Relaxed structures from a DFT study of NH3 adsorbed on amorphous HfO2 with 6.7 OH per nm²

They can include metastable forms and reference structures, such as a clean host or a free molecule. Learned potentials proposed many of the starting structures, and made any amorphous part.

A slab (H17Hf28NO63), relaxed in r2SCAN+rVV10 with the first 49 atoms held:
109
Lattice="11.0452 0 0 -0.3012 10.8186 0 0 0 30" pbc="T T F"
H 3.936 6.808 5
O 4.146 7.473 5.655
H 0.503 1.544 6.021
H 2.618 3.776 6.006
O 1.034 0.885 6.479
O 1.971 3.436 6.627
H 6.892 8.544 6.691
O 1.544 9.102 6.869
O 9.528 8.735 7.066
Hf 3.057 7.979 7.209
H 4.377 10.627 7.22
O 2.018 6.307 7.3
O 4.565 9.685 7.311
O 6.901 8.257 7.61
Hf -0.088 9.996 7.559
O 10.165 4.413 7.75
Hf 2.333 1.742 7.914
O 4.261 1.958 7.916
Hf 1.026 4.792 7.981
H 6.879 6.044 7.958
O 9.872 0.572 8.287
O 6.962 5.309 8.578
O 7.571 2.533 8.751
Hf 8.725 8.243 8.782
O 1.72 0.124 8.932
Hf 5.617 9.168 9.042
O 1.548 3.061 9.13
Hf 8.717 4.309 9.109
O 3.958 7.954 9.117
Hf 5.618 2.347 9.356
O 9.403 6.454 9.389
O 10.53 9.066 9.431
O 5.564 0.263 9.567
Hf 8.797 1.012 9.78
O 7.66 9.826 9.836
O 0.983 5.385 9.872
O 5.046 4.194 9.951
O 6.887 7.56 9.973
O 9.74 2.813 10.215
Hf 6.206 5.764 10.69
O 1.466 8.172 10.661
Hf 0.733 10.249 10.7
Hf -0.152 6.857 10.828
Hf 0.517 3.438 10.92
O 7.726 4.499 10.956
O 4.279 2.079 11.061
O 6.846 1.814 11.203
Hf 3.387 7.977 11.179
O 5.192 9.052 11.168
O 9.977 0.157 11.241
O 0.991 1.483 11.342
O 4.176 6.114 11.332
O 2.791 10.165 11.545
Hf 5.182 0.3 11.639
O 10.294 5.038 11.595
Hf 4.03 3.995 11.776
O 9.402 8.093 11.797
Hf 7.374 8.72 11.765
O 2.084 3.89 12.16
O 6.741 6.893 12.478
O 6.681 10.466 12.54
Hf 7.483 3.121 12.599
O 5.785 4.263 12.6
O 0.448 9.897 12.723
O 0.391 6.867 12.92
Hf 10.782 1.056 12.97
O 8.854 1.708 13.212
O -0.08 3.15 13.228
O 3.014 8.109 13.248
O 4.397 0.165 13.511
Hf 10.227 5.148 13.579
Hf 10.151 8.587 13.747
Hf 2.239 10.075 13.746
O 8.294 4.665 13.837
H 5.816 4.85 13.918
O 7.951 8.765 13.863
O 3.203 5.221 14.013
O 1.555 1.23 14.077
O 6.544 1.898 14.095
Hf 1.857 3.316 14.145
Hf 7.944 0.159 14.234
O 3.9 2.876 14.234
Hf 7.419 6.693 14.38
Hf 1.921 6.805 14.377
O 9.66 10.511 14.384
O 9.457 6.826 14.623
O 0.744 5.036 14.824
O 5.898 5.28 14.848
O 0.986 8.615 14.865
Hf 4.908 1.324 15.051
O 6.109 10.627 15.653
O 3.085 10.68 15.696
H 8.421 2.533 15.775
Hf 4.183 4.675 15.772
O 6.605 7.634 15.949
H 5.973 9.684 15.865
N 8.6 1.578 16.078
O 2.357 3.569 16.239
O 2.945 6.439 16.178
H 9.585 1.492 16.303
H 2.467 10.725 16.429
H 6.02 7.123 16.528
O 5.031 2.782 16.612
H 1.692 4.168 16.598
H 8.062 1.418 16.923
H 3.148 6.886 17.003
O 4.894 5.502 17.488
H 4.905 2.72 17.561
H 5.668 5.132 17.919

A slab (H17Hf28NO63), relaxed in r2SCAN+rVV10 with the first 49 atoms held:
109
Lattice="11.0452 0 0 -0.3012 10.8186 0 0 0 30" pbc="T T F"
H 3.936 6.808 5
O 4.146 7.473 5.655
H 0.503 1.544 6.021
H 2.618 3.776 6.006
O 1.034 0.885 6.479
O 1.971 3.436 6.627
H 6.892 8.544 6.691
O 1.544 9.102 6.869
O 9.528 8.735 7.066
Hf 3.057 7.979 7.209
H 4.377 10.627 7.22
O 2.018 6.307 7.3
O 4.565 9.685 7.311
O 6.901 8.257 7.61
Hf -0.088 9.996 7.559
O 10.165 4.413 7.75
Hf 2.333 1.742 7.914
O 4.261 1.958 7.916
Hf 1.026 4.792 7.981
H 6.879 6.044 7.958
O 9.872 0.572 8.287
O 6.962 5.309 8.578
O 7.571 2.533 8.751
Hf 8.725 8.243 8.782
O 1.72 0.124 8.932
Hf 5.617 9.168 9.042
O 1.548 3.061 9.13
Hf 8.717 4.309 9.109
O 3.958 7.954 9.117
Hf 5.618 2.347 9.356
O 9.403 6.454 9.389
O 10.53 9.066 9.431
O 5.564 0.263 9.567
Hf 8.797 1.012 9.78
O 7.66 9.826 9.836
O 0.983 5.385 9.872
O 5.046 4.194 9.951
O 6.887 7.56 9.973
O 9.74 2.813 10.215
Hf 6.206 5.764 10.69
O 1.466 8.172 10.661
Hf 0.733 10.249 10.7
Hf -0.152 6.857 10.828
Hf 0.517 3.438 10.92
O 7.726 4.499 10.956
O 4.279 2.079 11.061
O 6.846 1.814 11.203
Hf 3.387 7.977 11.179
O 5.192 9.052 11.168
O 9.974 0.158 11.243
O 0.99 1.483 11.341
O 4.175 6.114 11.331
O 2.791 10.165 11.545
Hf 5.182 0.3 11.64
O 10.294 5.037 11.594
Hf 4.03 3.996 11.775
O 9.402 8.093 11.796
Hf 7.374 8.721 11.764
O 2.084 3.887 12.159
O 6.74 6.894 12.477
O 6.681 10.467 12.54
Hf 7.482 3.12 12.601
O 5.783 4.262 12.601
O 0.448 9.898 12.723
O 0.39 6.867 12.92
Hf 10.782 1.056 12.971
O 8.854 1.709 13.217
O -0.081 3.15 13.228
O 3.015 8.109 13.248
O 4.394 0.17 13.51
Hf 10.226 5.149 13.579
Hf 10.151 8.587 13.747
Hf 2.239 10.075 13.745
O 8.292 4.667 13.835
H 5.816 4.851 13.919
O 7.951 8.766 13.863
O 3.201 5.218 14.012
O 1.554 1.23 14.077
O 6.543 1.896 14.096
Hf 1.856 3.317 14.146
Hf 7.944 0.158 14.235
O 3.899 2.876 14.244
Hf 7.418 6.694 14.38
Hf 1.921 6.805 14.376
O 9.66 10.511 14.384
O 9.457 6.827 14.623
O 0.743 5.037 14.824
O 5.896 5.283 14.849
O 0.986 8.615 14.864
Hf 4.907 1.321 15.055
O 6.106 10.622 15.651
O 3.085 10.677 15.697
H 8.353 2.519 15.81
Hf 4.182 4.671 15.773
O 6.605 7.636 15.95
H 5.973 9.678 15.861
N 8.591 1.57 16.087
O 2.353 3.57 16.24
O 2.952 6.442 16.175
H 9.587 1.529 16.277
H 2.466 10.723 16.429
H 6.021 7.123 16.528
O 5.032 2.781 16.612
H 1.687 4.17 16.598
H 8.094 1.366 16.947
H 3.16 6.896 16.995
O 4.892 5.495 17.492
H 4.932 2.731 17.565
H 5.664 5.126 17.927

A slab (H17Hf28NO63), relaxed in r2SCAN+rVV10 with the first 49 atoms held:
109
Lattice="11.0452 0 0 -0.3012 10.8186 0 0 0 30" pbc="T T F"
H 3.936 6.808 5
O 4.146 7.473 5.655
H 0.503 1.544 6.021
H 2.618 3.776 6.006
O 1.034 0.885 6.479
O 1.971 3.436 6.627
H 6.892 8.544 6.691
O 1.544 9.102 6.869
O 9.528 8.735 7.066
Hf 3.057 7.979 7.209
H 4.377 10.627 7.22
O 2.018 6.307 7.3
O 4.565 9.685 7.311
O 6.901 8.257 7.61
Hf -0.088 9.996 7.559
O 10.165 4.413 7.75
Hf 2.333 1.742 7.914
O 4.261 1.958 7.916
Hf 1.026 4.792 7.981
H 6.879 6.044 7.958
O 9.872 0.572 8.287
O 6.962 5.309 8.578
O 7.571 2.533 8.751
Hf 8.725 8.243 8.782
O 1.72 0.124 8.932
Hf 5.617 9.168 9.042
O 1.548 3.061 9.13
Hf 8.717 4.309 9.109
O 3.958 7.954 9.117
Hf 5.618 2.347 9.356
O 9.403 6.454 9.389
O 10.53 9.066 9.431
O 5.564 0.263 9.567
Hf 8.797 1.012 9.78
O 7.66 9.826 9.836
O 0.983 5.385 9.872
O 5.046 4.194 9.951
O 6.887 7.56 9.973
O 9.74 2.813 10.215
Hf 6.206 5.764 10.69
O 1.466 8.172 10.661
Hf 0.733 10.249 10.7
Hf -0.152 6.857 10.828
Hf 0.517 3.438 10.92
O 7.726 4.499 10.956
O 4.279 2.079 11.061
O 6.846 1.814 11.203
Hf 3.387 7.977 11.179
O 5.192 9.052 11.168
O 9.975 0.158 11.242
O 0.99 1.483 11.341
O 4.175 6.114 11.331
O 2.792 10.165 11.545
Hf 5.182 0.3 11.64
O 10.294 5.038 11.595
Hf 4.03 3.996 11.775
O 9.402 8.093 11.797
Hf 7.374 8.72 11.765
O 2.084 3.887 12.159
O 6.74 6.893 12.477
O 6.681 10.467 12.54
Hf 7.482 3.121 12.6
O 5.783 4.262 12.601
O 0.448 9.898 12.723
O 0.391 6.867 12.92
Hf 10.782 1.056 12.971
O 8.854 1.709 13.216
O -0.08 3.15 13.229
O 3.015 8.109 13.248
O 4.395 0.17 13.51
Hf 10.226 5.149 13.579
Hf 10.151 8.587 13.747
Hf 2.239 10.075 13.745
O 8.293 4.666 13.836
H 5.815 4.85 13.919
O 7.951 8.766 13.863
O 3.202 5.218 14.012
O 1.555 1.23 14.077
O 6.543 1.896 14.097
Hf 1.857 3.317 14.146
Hf 7.944 0.158 14.234
O 3.9 2.876 14.243
Hf 7.419 6.694 14.38
Hf 1.922 6.805 14.377
O 9.66 10.511 14.384
O 9.457 6.826 14.623
O 0.744 5.037 14.824
O 5.897 5.282 14.849
O 0.986 8.614 14.865
Hf 4.909 1.32 15.055
O 6.107 10.621 15.651
O 3.085 10.677 15.697
H 8.399 2.524 15.79
Hf 4.183 4.671 15.772
O 6.604 7.635 15.95
H 5.974 9.678 15.862
N 8.595 1.571 16.085
O 2.353 3.57 16.241
O 2.952 6.441 16.175
H 9.584 1.497 16.3
H 2.467 10.722 16.43
H 6.021 7.121 16.529
O 5.03 2.778 16.615
H 1.688 4.17 16.599
H 8.069 1.397 16.934
H 3.16 6.893 16.996
O 4.891 5.494 17.492
H 4.914 2.725 17.566
H 5.66 5.12 17.928

A slab (H17Hf28NO63), relaxed in r2SCAN+rVV10 with the first 49 atoms held:
109
Lattice="11.0452 0 0 -0.3012 10.8186 0 0 0 30" pbc="T T F"
H 3.936 6.808 5
O 4.146 7.473 5.655
H 0.503 1.544 6.021
H 2.618 3.776 6.006
O 1.034 0.885 6.479
O 1.971 3.436 6.627
H 6.892 8.544 6.691
O 1.544 9.102 6.869
O 9.528 8.735 7.066
Hf 3.057 7.979 7.209
H 4.377 10.627 7.22
O 2.018 6.307 7.3
O 4.565 9.685 7.311
O 6.901 8.257 7.61
Hf -0.088 9.996 7.559
O 10.165 4.413 7.75
Hf 2.333 1.742 7.914
O 4.261 1.958 7.916
Hf 1.026 4.792 7.981
H 6.879 6.044 7.958
O 9.872 0.572 8.287
O 6.962 5.309 8.578
O 7.571 2.533 8.751
Hf 8.725 8.243 8.782
O 1.72 0.124 8.932
Hf 5.617 9.168 9.042
O 1.548 3.061 9.13
Hf 8.717 4.309 9.109
O 3.958 7.954 9.117
Hf 5.618 2.347 9.356
O 9.403 6.454 9.389
O 10.53 9.066 9.431
O 5.564 0.263 9.567
Hf 8.797 1.012 9.78
O 7.66 9.826 9.836
O 0.983 5.385 9.872
O 5.046 4.194 9.951
O 6.887 7.56 9.973
O 9.74 2.813 10.215
Hf 6.206 5.764 10.69
O 1.466 8.172 10.661
Hf 0.733 10.249 10.7
Hf -0.152 6.857 10.828
Hf 0.517 3.438 10.92
O 7.726 4.499 10.956
O 4.279 2.079 11.061
O 6.846 1.814 11.203
Hf 3.387 7.977 11.179
O 5.192 9.052 11.168
O 9.974 0.157 11.243
O 0.988 1.483 11.342
O 4.174 6.113 11.33
O 2.789 10.164 11.544
Hf 5.186 0.301 11.639
O 10.297 5.036 11.596
Hf 4.028 3.997 11.773
O 9.402 8.091 11.798
Hf 7.375 8.72 11.764
O 2.083 3.883 12.162
O 6.738 6.895 12.476
O 6.682 10.466 12.539
Hf 7.481 3.121 12.605
O 5.781 4.261 12.601
O 0.446 9.897 12.723
O 0.392 6.866 12.92
Hf 10.783 1.055 12.972
O 8.855 1.71 13.216
O -0.082 3.149 13.241
O 3.015 8.107 13.247
O 4.395 0.163 13.508
Hf 10.228 5.151 13.58
Hf 10.152 8.588 13.748
Hf 2.238 10.073 13.744
O 8.292 4.677 13.823
H 5.814 4.857 13.913
O 7.952 8.766 13.862
O 3.202 5.214 14.011
O 1.559 1.229 14.073
O 6.539 1.891 14.092
Hf 1.859 3.317 14.15
Hf 7.944 0.158 14.235
O 3.902 2.874 14.249
Hf 7.422 6.695 14.378
Hf 1.924 6.803 14.378
O 9.659 10.514 14.387
O 9.461 6.828 14.626
O 0.745 5.037 14.829
O 5.897 5.287 14.844
O 0.987 8.613 14.865
Hf 4.905 1.313 15.052
O 6.108 10.62 15.65
O 3.083 10.676 15.697
H 9.328 2.167 15.822
Hf 4.19 4.668 15.77
H 5.979 9.677 15.866
O 6.614 7.634 15.954
N 8.574 1.55 16.106
O 2.364 3.566 16.244
O 2.961 6.44 16.172
H 7.785 2.138 16.359
H 2.46 10.726 16.427
H 6.032 7.12 16.533
O 5.065 2.777 16.61
H 1.701 4.163 16.612
H 8.876 1.05 16.935
H 3.168 6.891 16.994
O 4.894 5.486 17.494
H 4.941 2.719 17.559
H 5.66 5.111 17.935

A slab (H17Hf28NO63), relaxed in r2SCAN+rVV10 with the first 49 atoms held:
109
Lattice="11.0452 0 0 -0.3012 10.8186 0 0 0 30" pbc="T T F"
H 3.936 6.808 5
O 4.146 7.473 5.655
H 0.503 1.544 6.021
H 2.618 3.776 6.006
O 1.034 0.885 6.479
O 1.971 3.436 6.627
H 6.892 8.544 6.691
O 1.544 9.102 6.869
O 9.528 8.735 7.066
Hf 3.057 7.979 7.209
H 4.377 10.627 7.22
O 2.018 6.307 7.3
O 4.565 9.685 7.311
O 6.901 8.257 7.61
Hf -0.088 9.996 7.559
O 10.165 4.413 7.75
Hf 2.333 1.742 7.914
O 4.261 1.958 7.916
Hf 1.026 4.792 7.981
H 6.879 6.044 7.958
O 9.872 0.572 8.287
O 6.962 5.309 8.578
O 7.571 2.533 8.751
Hf 8.725 8.243 8.782
O 1.72 0.124 8.932
Hf 5.617 9.168 9.042
O 1.548 3.061 9.13
Hf 8.717 4.309 9.109
O 3.958 7.954 9.117
Hf 5.618 2.347 9.356
O 9.403 6.454 9.389
O 10.53 9.066 9.431
O 5.564 0.263 9.567
Hf 8.797 1.012 9.78
O 7.66 9.826 9.836
O 0.983 5.385 9.872
O 5.046 4.194 9.951
O 6.887 7.56 9.973
O 9.74 2.813 10.215
Hf 6.206 5.764 10.69
O 1.466 8.172 10.661
Hf 0.733 10.249 10.7
Hf -0.152 6.857 10.828
Hf 0.517 3.438 10.92
O 7.726 4.499 10.956
O 4.279 2.079 11.061
O 6.846 1.814 11.203
Hf 3.387 7.977 11.179
O 5.192 9.052 11.168
O 9.964 0.173 11.261
O 0.994 1.487 11.346
O 4.181 6.121 11.343
Hf 5.149 0.296 11.635
O 10.287 5.044 11.598
O 2.791 10.188 11.55
Hf 7.386 8.697 11.742
Hf 4.042 3.969 11.815
O 9.412 8.102 11.797
O 2.078 3.967 12.144
O 6.754 6.891 12.469
O 6.7 10.466 12.476
Hf 7.496 3.14 12.579
O 5.814 4.295 12.598
O 0.451 9.914 12.731
O 0.394 6.874 12.922
Hf 10.787 1.066 12.99
O -0.063 3.159 13.203
O 3.009 8.121 13.246
O 8.863 1.74 13.278
O 4.465 0.094 13.535
Hf 10.241 5.158 13.584
Hf 10.16 8.612 13.755
O 7.938 8.774 13.843
Hf 2.256 10.094 13.764
O 8.304 4.68 13.856
H 5.813 4.903 13.906
O 3.88 2.824 13.964
Hf 7.897 0.144 14.135
O 1.552 1.235 14.079
O 6.558 1.9 14.053
Hf 1.873 3.329 14.11
O 3.225 5.248 14.059
Hf 7.441 6.724 14.387
Hf 1.921 6.818 14.375
O 9.618 10.531 14.396
O 9.48 6.847 14.621
O 0.761 5.028 14.825
O 5.896 5.349 14.83
O 0.992 8.641 14.863
Hf 4.886 1.43 15.009
O 3.099 10.787 15.702
O 6.229 10.812 15.709
H 7.983 3.705 15.763
Hf 4.213 4.799 15.831
O 6.727 7.617 16.015
H 6.099 9.915 16.059
O 2.491 3.513 16.175
O 2.909 6.519 16.202
H 2.774 0.099 16.42
O 5.147 2.965 16.443
H 1.796 3.995 16.64
H 6.137 7.128 16.611
H 6.117 3.121 16.671
N 7.799 3.455 16.736
H 8.37 2.649 16.965
H 3.069 7.009 17.011
H 8.132 4.225 17.306
O 4.932 5.689 17.496
H 5.53 5.184 18.053
